Relaxed structures from a DFT study of Al on Si's site in ZrSiO4 (I41/amd)

They can include metastable forms, forms that only their symmetry keeps from distorting, and reference structures, such as a clean host or a free molecule. Many lattices were held, and may come from another functional. Learned potentials proposed many of the starting structures, and made any amorphous part.

The perfect crystal (ZrSiO4), relaxed in r2SCAN with the lattice held:
{"group": "I4_1/amd", "origin": 2, "cell": {"a": 6.623, "c": 5.988}, "sites": [["O", "16h", 0, 0.0659, 0.6958], ["Si", "4a", 0, 0.25, 0.875], ["Zr", "4b", 0, 0.25, 0.375]]}
